Relaxed surfaces of SiO2 (Immm)

Miller indices refer to the conventional cell with roughly a = 5.3 Å, b = 12.2 Å, c = 48.5 Å. A slab's termination, or an adsorbate's site, needn't be the most stable one. Unless it was free, the lattice is the bulk crystal's, which may come from another functional.

A (011) slab (48 O and 24 Si atoms), relaxed in r2SCAN with the first 33 atoms held:
72
Lattice="5.2602 0 0 2.6301 25.2568 0 0 0 26.7137" pbc="T T F"
O 5.26 12.362 11.086
Si 5.26 21.951 11.108
Si 2.63 9.275 11.272
O 2.63 18.864 11.294
Si 2.63 20.453 11.483
O 5.26 1.513 11.559
O 1.313 10.145 11.592
O 3.947 10.145 11.592
Si 5.26 13.875 11.607
O 2.63 0.025 11.932
Si 2.63 6.332 12.014
O 2.63 16.38 12.061
O 2.63 7.936 12.172
Si 5.26 4.851 12.384
O 3.945 14.132 12.497
O 6.575 14.132 12.497
O 1.315 5.72 12.717
O 3.945 5.72 12.717
O 5.26 22.361 12.664
Si 2.63 14.984 12.867
Si 5.26 1.902 13.123
O 2.63 20.787 13.058
O 5.26 3.507 13.274
Si 2.63 0.422 13.495
O 1.315 1.292 13.827
O 3.945 1.292 13.827
Si 5.26 22.733 14.229
O 2.63 15.285 14.437
O 5.26 24.338 14.391
Si 2.63 21.235 14.604
O 3.943 22.117 14.921
O 6.577 22.117 14.921
O 2.63 19.923 15.52
O 5.26 11.394 6.846
O 1.303 9.116 7.465
O 3.958 9.116 7.465
Si 5.26 10.068 7.708
O 2.63 6.907 7.998
Si 2.63 8.527 8.139
O 1.319 4.681 8.558
O 3.941 4.681 8.558
Si 2.63 5.57 8.88
O 5.26 2.467 9.103
Si 5.26 4.081 9.253
O 5.26 10.424 9.316
Si 5.26 16.275 9.563
O 1.31 0.242 9.666
O 3.95 0.242 9.666
O 2.63 8.862 9.725
O 3.936 17.128 9.851
O 6.584 17.128 9.851
Si 5.26 1.13 9.993
O 5.26 23.284 10.212
O 5.26 14.891 10.343
Si 5.26 24.902 10.365
O 2.63 5.933 10.455
O 5.26 4.443 10.826
Si 2.63 17.369 10.78
O 3.951 21.056 10.79
O 6.569 21.056 10.79
Si 5.26 10.746 10.864
Si 2.63 15.818 15.929
O 2.63 17.391 16.043
O 3.948 15.185 16.688
O 6.573 15.185 16.688
Si 2.63 18.906 16.757
Si 5.26 15.814 17.295
O 3.978 19.019 17.582
O 6.543 19.019 17.582
O 5.26 16.913 18.355
Si 5.26 18.693 18.555
O 5.26 19.062 20.029

A (015) slab (96 O and 48 Si atoms), relaxed in r2SCAN:
144
Lattice="5.2602 0 0 2.6301 39.2748 0 0 0 28.6734" pbc="T T F"
O 2.527 26.175 7.185
O 3.934 36.589 7.479
O 6.567 36.571 7.47
Si 5.227 13.561 7.717
O 3.907 12.649 7.845
Si 2.614 37.411 7.751
O 1.285 12.649 7.852
O 6.476 19.54 7.933
O 2.604 38.847 8.263
Si 5.252 36.446 8.462
O 0.165 2.233 8.718
O 5.223 14.824 8.691
Si 2.59 25.903 8.74
Si 2.599 12.528 8.802
O 5.304 17.401 9.082
Si 5.401 19.023 9.096
O 3.836 19.499 9.091
Si 2.295 20.095 9.095
O 2.435 21.68 9.086
O 2.629 24.296 9.098
O 5.237 35.01 9.141
Si 5.26 0.903 9.447
O 3.908 26.557 9.443
O 2.599 11.11 9.547
O 6.566 26.512 9.539
O 5.278 37.66 9.471
Si 5.224 16.001 9.83
O 2.603 13.73 9.86
Si 2.633 23.002 10.013
O 3.881 0.553 10.259
O 6.476 19.536 10.264
O 1.195 0.333 10.424
Si 5.205 26.494 10.372
Si 5.25 38.911 10.567
O 3.87 15.864 10.692
Si 5.311 34.396 10.667
O 1.234 15.759 10.79
O 4.045 22.813 10.788
O 6.679 33.574 10.792
O 4.027 33.467 10.896
Si 2.623 10.476 11.041
Si 2.594 14.92 10.96
O 6.681 23.015 11.088
O 1.317 9.562 11.249
O 3.953 9.592 11.218
O 5.142 25.167 11.313
O 5.185 27.766 11.363
Si 5.245 23.586 11.547
O 5.302 35.647 11.666
Si 2.679 33.368 11.795
O 5.388 38.234 12.026
O 2.623 11.684 12.106
Si 5.253 9.451 12.161
O 2.666 14.282 12.434
O 6.803 29.558 12.378
Si 5.379 28.811 12.542
O 4.184 29.902 12.491
O 2.581 31.953 12.507
Si 5.302 36.817 12.788
O 5.226 8.035 12.923
O 2.679 34.548 12.883
Si 2.749 30.426 12.996
O 5.094 23.31 13.129
O 5.254 10.645 13.244
Si 2.625 12.866 13.207
O 3.939 36.727 13.634
O 6.579 36.627 13.744
Si 2.673 35.769 13.942
O 5.334 28.049 13.97
O 3.924 12.724 14.145
O 1.293 12.762 14.102
Si 5.255 11.836 14.333
Si 5.245 7.399 14.403
O 1.309 6.504 14.597
O 3.941 6.479 14.624
Si 5.219 22.715 14.596
O 2.676 30.415 14.604
O 6.588 21.87 14.757
O 3.967 21.739 14.911
O 2.767 35.196 15.419
Si 2.614 6.368 15.526
O 5.245 8.59 15.492
Si 5.385 28.042 15.58
Si 2.588 21.653 15.73
O 5.22 23.922 15.669
O 5.284 11.199 15.813
Si 2.746 29.658 16.033
O 5.203 26.517 16.071
O 6.817 28.561 16.103
O 4.177 28.92 16.18
O 2.587 4.947 16.292
O 2.471 20.228 16.471
O 2.617 7.547 16.629
Si 5.247 9.783 16.576
Si 5.221 25.092 16.768
O 2.583 22.809 16.867
Si 2.651 34.888 16.998
O 2.562 30.708 17.211
O 2.793 33.304 17.2
O 1.283 9.634 17.525
O 3.918 9.674 17.483
O 6.472 35.42 17.493
Si 2.617 8.754 17.696
O 3.92 24.922 17.722
O 6.528 24.933 17.716
Si 2.646 4.306 17.764
O 3.849 35.673 17.75
O 3.999 3.458 17.942
Si 2.597 19.527 17.919
Si 2.59 24.045 17.884
O 1.363 3.37 18.022
O 4.015 18.816 18.056
O 1.329 18.613 18.208
Si 2.733 31.996 18.17
O 6.669 38.982 18.362
Si 5.247 35.471 18.548
Si 5.277 3.215 18.892
O 2.638 5.496 18.864
Si 5.216 18.242 19.022
O 2.571 20.761 19.033
O 4.114 31.862 18.967
O 6.719 32.087 19.125
O 2.647 8.115 19.187
O 2.587 23.406 19.401
Si 5.113 0.18 19.548
O 5.204 34.188 19.48
O 5.453 36.798 19.465
Si 5.59 38.382 19.51
O 4.048 38.976 19.536
O 5.212 1.802 19.616
O 5.066 16.901 19.733
Si 5.323 32.578 19.805
Si 2.643 6.693 19.926
O 5.278 4.382 20.042
Si 2.59 21.961 20.06
O 5.236 19.557 20.223
O 6.667 38.899 20.692
Si 5.23 20.985 20.757
O 1.33 6.568 20.877
O 3.955 6.563 20.876
Si 5.275 5.651 21.009
O 3.912 21.808 21.036
O 6.54 21.815 21.055
O 5.257 32.264 21.352

A (015) slab (96 O and 48 Si atoms), relaxed in r2SCAN:
144
Lattice="5.2602 0 0 2.6301 39.2748 0 0 0 28.6734" pbc="T T F"
O 2.445 26.211 7.296
O 3.913 36.583 7.528
O 6.544 36.559 7.52
Si 5.233 13.552 7.599
O 1.292 12.64 7.741
O 3.92 12.632 7.743
Si 2.59 37.4 7.8
O 6.492 19.578 7.916
O 7.841 38.837 8.312
Si 5.229 36.437 8.513
O 5.23 14.819 8.571
Si 2.605 12.513 8.69
O 0.164 2.22 8.768
Si 2.642 25.903 8.835
O 5.317 17.399 8.989
Si 5.416 19.02 9.059
O 3.851 19.499 9.073
Si 2.31 20.092 9.098
O 2.449 21.676 9.145
O 2.648 24.289 9.152
O 5.208 35.004 9.195
O 2.598 11.093 9.433
O 4.047 26.489 9.42
Si 5.241 0.891 9.497
O 5.258 37.654 9.519
Si 5.23 15.988 9.717
O 2.61 13.712 9.751
O 6.704 26.532 9.756
Si 2.657 22.996 10.071
O 6.49 19.492 10.246
O 3.85 0.558 10.296
O 1.166 0.313 10.481
Si 5.265 26.481 10.454
O 3.873 15.851 10.576
Si 5.229 38.904 10.615
O 1.237 15.738 10.68
Si 5.295 34.39 10.72
Si 2.601 14.904 10.847
O 4.075 22.809 10.836
O 6.67 33.576 10.835
Si 2.633 10.459 10.926
O 4.018 33.454 10.959
O 1.334 9.538 11.145
O 3.969 9.582 11.097
O 6.711 23.016 11.154
O 5.162 25.16 11.403
O 5.127 27.764 11.425
Si 5.27 23.575 11.613
O 5.287 35.642 11.718
Si 2.662 33.364 11.847
Si 5.262 9.435 12.049
O 2.633 11.668 11.99
O 5.385 38.229 12.072
O 2.677 14.269 12.321
O 6.777 29.552 12.419
Si 5.349 28.812 12.598
O 4.159 29.908 12.557
O 2.547 31.952 12.562
O 5.222 8.02 12.815
Si 5.286 36.815 12.837
O 2.661 34.55 12.929
Si 2.716 30.423 13.049
O 5.265 10.63 13.13
Si 2.636 12.851 13.091
O 5.106 23.273 13.19
O 3.915 36.736 13.67
O 6.555 36.62 13.802
O 1.303 12.749 13.986
O 3.934 12.71 14.029
O 5.319 28.054 14.028
Si 2.657 35.77 13.988
Si 5.265 11.823 14.217
Si 5.252 7.387 14.296
O 1.323 6.5 14.485
O 3.955 6.461 14.528
Si 5.237 22.701 14.665
O 2.627 30.409 14.657
O 6.609 21.862 14.832
O 3.989 21.726 14.998
Si 2.622 6.359 15.423
O 5.253 8.58 15.382
O 2.77 35.194 15.463
Si 5.353 28.044 15.637
O 5.295 11.19 15.698
O 5.239 23.921 15.724
Si 2.605 21.647 15.81
O 5.175 26.516 16.121
Si 2.709 29.661 16.09
O 2.58 4.942 16.195
O 6.773 28.572 16.178
O 4.134 28.911 16.228
O 2.625 7.542 16.522
Si 5.255 9.775 16.464
O 2.481 20.227 16.561
Si 5.239 25.094 16.821
O 2.597 22.809 16.941
Si 2.629 34.899 17.043
O 2.542 30.718 17.263
O 2.74 33.315 17.258
O 1.289 9.63 17.414
O 3.925 9.672 17.368
O 6.453 35.459 17.514
Si 2.625 8.752 17.586
Si 2.654 4.308 17.67
O 6.57 24.967 17.741
O 4.016 3.471 17.84
O 3.962 24.899 17.803
O 3.829 35.671 17.804
O 1.38 3.363 17.941
Si 2.609 24.055 17.945
Si 2.591 19.54 18.016
O 4.002 18.818 18.168
Si 2.721 32.003 18.223
O 1.317 18.636 18.307
O 6.656 38.969 18.341
Si 5.239 35.488 18.585
Si 5.285 3.227 18.801
O 2.646 5.501 18.766
O 4.128 31.884 18.979
O 2.658 8.12 19.08
Si 5.212 18.265 19.132
O 2.567 20.782 19.121
O 6.733 32.075 19.215
Si 5.101 0.199 19.513
O 5.201 1.82 19.539
O 2.569 23.431 19.468
O 5.234 34.2 19.512
O 5.439 36.816 19.501
Si 5.578 38.401 19.505
O 4.036 38.994 19.514
Si 2.651 6.701 19.825
Si 5.322 32.591 19.847
O 5.286 4.399 19.944
O 5.077 16.929 19.857
Si 2.582 21.991 20.137
O 5.228 19.588 20.322
O 6.655 38.947 20.672
O 1.337 6.584 20.773
O 3.963 6.577 20.774
Si 5.223 21.021 20.844
Si 5.283 5.666 20.916
O 3.907 21.85 21.112
O 6.535 21.848 21.137
O 5.204 32.294 21.395

A (011) slab (48 O and 24 Si atoms), relaxed in r2SCAN with the first 32 atoms held:
72
Lattice="5.2602 0 0 2.6301 25.2568 0 0 0 25.0317" pbc="T T F"
O 5.26 12.362 10.487
Si 5.26 21.951 10.509
Si 2.63 9.275 10.673
O 2.63 18.864 10.696
Si 2.63 20.453 10.884
O 5.26 1.513 10.96
O 1.313 10.145 10.994
O 3.947 10.145 10.994
Si 5.26 13.875 11.008
O 2.63 0.025 11.333
Si 2.63 6.332 11.415
O 2.63 16.38 11.462
O 2.63 7.936 11.573
Si 5.26 4.851 11.785
O 3.945 14.132 11.898
O 6.575 14.132 11.898
O 1.315 5.72 12.118
O 3.945 5.72 12.118
O 5.26 22.361 12.065
Si 2.63 14.984 12.268
Si 5.26 1.902 12.524
O 2.63 20.787 12.459
O 5.26 3.507 12.675
Si 2.63 0.422 12.896
O 1.315 1.292 13.228
O 3.945 1.292 13.228
Si 5.26 22.733 13.63
O 2.63 15.285 13.838
O 5.26 24.338 13.792
Si 2.63 21.235 14.006
O 3.943 22.117 14.323
O 6.577 22.117 14.323
O 1.319 9.101 6.82
O 3.941 9.101 6.82
Si 5.26 9.917 7.235
O 5.26 15.861 7.288
O 2.63 6.883 7.386
Si 2.63 8.476 7.551
O 1.312 4.681 7.952
O 3.949 4.681 7.952
Si 2.63 5.535 8.29
O 5.26 2.463 8.509
Si 5.26 4.061 8.66
O 5.26 10.416 8.74
Si 5.26 16.209 8.824
O 1.319 0.257 9.063
O 3.941 0.257 9.063
O 2.63 8.883 9.1
O 3.965 17.088 9.305
O 6.555 17.088 9.305
Si 5.26 1.113 9.398
O 5.26 23.295 9.613
O 5.26 14.838 9.741
O 2.63 5.959 9.843
Si 5.26 24.892 9.766
Si 2.63 17.332 10.143
O 5.26 4.468 10.219
O 3.935 21.108 10.201
O 6.585 21.108 10.201
Si 5.26 10.798 10.338
O 2.63 19.935 14.966
Si 2.63 15.661 15.384
O 2.63 17.334 15.447
O 3.974 15.187 16.085
O 6.547 15.187 16.085
Si 2.63 18.787 16.052
O 3.947 19.001 17.024
O 6.573 19.001 17.024
Si 5.26 15.039 17.089
Si 5.26 18.164 17.269
O 5.26 16.707 17.733
O 5.26 14.029 18.229

A (010) slab (96 O and 48 Si atoms), relaxed in r2SCAN with the first 72 atoms held:
144
Lattice="5.2602 0 0 0 48.9986 0 0 0 28.1769" pbc="T T F"
O 0 11.717 11.076
O 0 37.282 11.076
O 0 0 11.187
O 1.315 2.283 11.184
O 3.945 2.283 11.184
O 2.63 4.565 11.194
O 1.313 6.848 11.169
O 3.947 6.848 11.169
O 0 9.121 11.216
O 1.315 14.004 11.2
O 3.945 14.004 11.2
O 1.315 34.995 11.2
O 3.945 34.995 11.2
O 0 39.877 11.216
O 1.313 42.151 11.169
O 3.947 42.151 11.169
O 2.63 44.434 11.194
O 1.315 46.716 11.184
O 3.945 46.716 11.184
Si 0 10.462 12.089
Si 2.63 14.037 12.126
Si 2.63 34.962 12.126
Si 0 38.536 12.089
O 1.315 10.496 13.016
O 3.945 10.496 13.016
O 2.63 15.378 12.999
O 1.317 17.652 13.047
O 3.943 17.652 13.047
O 0 19.935 13.022
O 1.315 22.217 13.031
O 3.945 22.217 13.031
O 2.63 24.499 13.029
O 1.315 26.782 13.031
O 3.945 26.782 13.031
O 0 29.064 13.022
O 1.317 31.347 13.047
O 3.943 31.347 13.047
O 2.63 33.621 12.999
O 1.315 38.503 13.016
O 3.945 38.503 13.016
O 2.63 12.782 13.139
O 2.63 36.216 13.139
Si 2.63 11.231 13.582
Si 2.63 16.873 13.569
Si 0 18.418 13.569
Si 0 21.453 13.565
Si 2.63 22.979 13.566
Si 2.63 26.019 13.566
Si 0 27.546 13.565
Si 0 30.581 13.569
Si 2.63 32.126 13.569
Si 2.63 37.767 13.582
O 2.63 11.142 15.178
O 2.63 16.814 15.178
O 0 18.437 15.178
O 0 21.448 15.178
O 2.63 22.982 15.178
O 2.63 26.017 15.178
O 0 27.551 15.178
O 0 30.561 15.178
O 2.63 32.184 15.178
O 2.63 37.856 15.178
Si 2.63 11.231 16.774
Si 2.63 16.873 16.786
Si 0 18.418 16.786
Si 0 21.453 16.79
Si 2.63 22.979 16.789
Si 2.63 26.019 16.789
Si 0 27.546 16.79
Si 0 30.581 16.786
Si 2.63 32.126 16.786
Si 2.63 37.767 16.774
O 0 0 6.889
O 1.316 2.287 6.891
O 3.944 2.287 6.891
O 2.63 4.578 6.881
O 1.304 6.857 6.904
O 3.956 6.857 6.904
O 0 9.21 6.868
O 0 39.789 6.868
O 1.304 42.142 6.904
O 3.956 42.142 6.904
O 2.63 44.42 6.881
O 1.316 46.711 6.891
O 3.944 46.711 6.891
Si 0 1.524 7.419
Si 2.63 3.062 7.416
Si 2.63 6.111 7.408
Si 0 7.709 7.383
Si 0 41.289 7.383
Si 2.63 42.888 7.408
Si 2.63 45.937 7.416
Si 0 47.475 7.419
O 0 1.517 9.034
O 2.63 3.053 9.033
O 2.63 6.064 9.029
O 0 7.673 9.027
O 0 41.326 9.027
O 2.63 42.935 9.029
O 2.63 45.946 9.033
O 0 47.481 9.034
Si 0 1.52 10.642
Si 2.63 3.046 10.641
Si 2.63 6.078 10.625
Si 0 7.607 10.611
Si 0 41.392 10.611
Si 2.63 42.921 10.625
Si 2.63 45.953 10.641
Si 0 47.479 10.642
Si 0 13.255 10.669
Si 0 35.744 10.669
O 1.314 10.419 17.334
O 3.946 10.419 17.334
O 2.63 12.725 17.297
O 2.63 15.348 17.301
O 1.315 17.644 17.303
O 3.945 17.644 17.303
O 0 19.933 17.329
O 1.315 22.215 17.321
O 3.945 22.215 17.321
O 2.63 24.499 17.323
O 1.315 26.784 17.321
O 3.945 26.784 17.321
O 0 29.066 17.329
O 1.315 31.354 17.303
O 3.945 31.354 17.303
O 2.63 33.651 17.301
O 2.63 36.274 17.297
O 1.314 38.58 17.334
O 3.946 38.58 17.334
Si 0 10.916 18.054
Si 0 38.083 18.054
Si 2.63 14.078 18.288
Si 2.63 34.92 18.288
O 1.282 14.028 19.12
O 3.978 14.028 19.12
O 1.282 34.971 19.12
O 3.978 34.971 19.12
O 0 11.789 19.304
O 0 37.209 19.304
Si 0 13.45 19.967
Si 0 35.548 19.967
O 0 13.406 21.486
O 0 35.593 21.486

A (013) slab (96 O and 48 Si atoms), relaxed in r2SCAN with the first 82 atoms held:
144
Lattice="5.2602 0 0 2.6301 30.6503 0 0 0 32.7762" pbc="T T F"
Si 5.26 10.196 11.109
O 5.26 8.6 11.217
O 2.63 4.846 11.314
Si 5.26 7.063 11.661
Si 2.63 1.466 11.838
O 1.315 10.78 11.83
O 3.945 10.78 11.83
Si 2.63 11.708 11.84
O 1.315 0.535 11.87
O 3.945 0.535 11.87
O 2.63 17.29 12.365
O 1.313 6.754 12.546
O 3.947 6.754 12.546
Si 2.63 5.828 12.588
Si 5.26 0.247 12.755
O 2.63 2.439 13.124
O 2.63 12.595 13.169
O 2.63 29.359 13.24
O 2.63 15.131 13.813
O 2.63 4.944 13.937
Si 2.63 16.743 13.868
O 5.26 1.213 14.045
Si 2.63 3.404 14.415
Si 2.63 13.626 14.391
O 3.945 17.273 14.629
O 6.575 17.273 14.629
O 3.945 27.536 14.613
O 6.575 27.536 14.613
Si 2.63 28.467 14.582
Si 5.26 2.183 15.332
O 1.315 3.114 15.301
O 3.945 3.114 15.301
O 1.315 13.378 15.285
O 3.945 13.378 15.285
Si 5.26 17.025 15.523
Si 5.26 27.246 15.499
O 2.63 29.437 15.869
Si 5.26 13.908 16.046
O 5.26 25.706 15.977
O 5.26 15.519 16.102
O 5.26 1.291 16.675
O 5.26 18.055 16.745
O 5.26 28.211 16.791
Si 2.63 30.404 17.159
Si 5.26 24.823 17.326
O 3.943 23.897 17.369
O 6.577 23.897 17.369
O 5.26 13.36 17.55
O 3.945 30.116 18.044
O 6.575 30.116 18.044
Si 5.26 18.943 18.075
O 3.945 19.871 18.085
O 6.575 19.871 18.085
Si 5.26 29.184 18.077
Si 2.63 23.588 18.254
O 5.26 25.805 18.6
O 2.63 22.051 18.697
Si 2.63 20.454 18.805
Si 5.26 12.507 18.903
O 1.313 11.571 18.954
O 3.947 11.571 18.954
O 5.26 17.969 19.36
O 5.26 28.297 19.423
O 2.63 24.508 19.575
Si 2.63 11.273 19.832
Si 5.26 26.756 19.897
O 5.26 13.521 20.154
O 2.63 9.731 20.306
O 2.63 20.06 20.369
Si 2.63 25.521 20.826
O 3.943 26.457 20.775
O 6.577 26.457 20.775
Si 5.26 17.575 20.924
O 5.26 15.978 21.032
O 2.63 12.224 21.129
Si 5.26 14.441 21.475
O 3.945 18.158 21.644
O 6.575 18.158 21.644
O 1.315 7.913 21.685
O 3.945 7.913 21.685
Si 2.63 8.844 21.652
Si 2.63 19.086 21.654
O 5.26 10.75 6.902
O 3.923 21.031 6.896
O 6.597 21.031 6.896
O 5.26 18.77 6.953
Si 2.63 21.945 7.153
Si 5.26 20.31 7.448
O 3.925 16.522 7.523
O 6.595 16.522 7.523
O 2.63 23.398 7.56
O 5.26 5.996 7.7
Si 5.26 17.371 7.787
Si 5.26 11.608 8.252
O 1.301 12.581 8.319
O 3.959 12.581 8.319
Si 2.63 16.242 8.458
Si 2.63 13.127 9.029
O 2.63 14.741 8.992
Si 5.26 5.147 9.057
O 5.26 20.359 9.075
O 1.303 4.179 9.151
O 3.957 4.179 9.151
O 5.26 17.761 9.357
O 5.26 10.652 9.566
O 2.63 17.26 9.73
Si 2.63 3.899 10.009
Si 5.26 19.151 10.166
O 5.26 6.12 10.36
O 2.63 2.356 10.5
O 2.63 12.715 10.589
Si 2.63 18.197 11.044
O 3.926 19.175 11.066
O 6.594 19.175 11.066
O 2.63 24.728 22.23
Si 2.63 13.213 22.393
O 1.313 14.138 22.363
O 3.947 14.138 22.363
Si 5.26 7.93 22.594
O 2.63 9.793 22.986
O 2.63 19.935 23.011
O 5.26 9.326 23.395
O 2.63 22.462 23.522
Si 2.63 24.037 23.647
O 5.26 6.731 23.695
O 2.63 12.331 23.744
Si 2.63 20.967 24.225
Si 2.63 10.808 24.255
O 3.947 24.532 24.5
O 6.574 24.532 24.5
Si 5.26 9.718 24.959
O 3.975 20.863 25.082
O 6.545 20.863 25.082
Si 5.26 23.919 25.129
O 1.34 10.565 25.213
O 3.92 10.565 25.213
Si 5.26 6.787 25.317
O 5.26 8.331 25.813
O 1.336 6.072 25.867
O 3.924 6.072 25.867
Si 5.26 20.985 26.139
Si 2.63 5.178 26.163
O 5.26 22.832 26.23
O 2.63 3.757 26.664
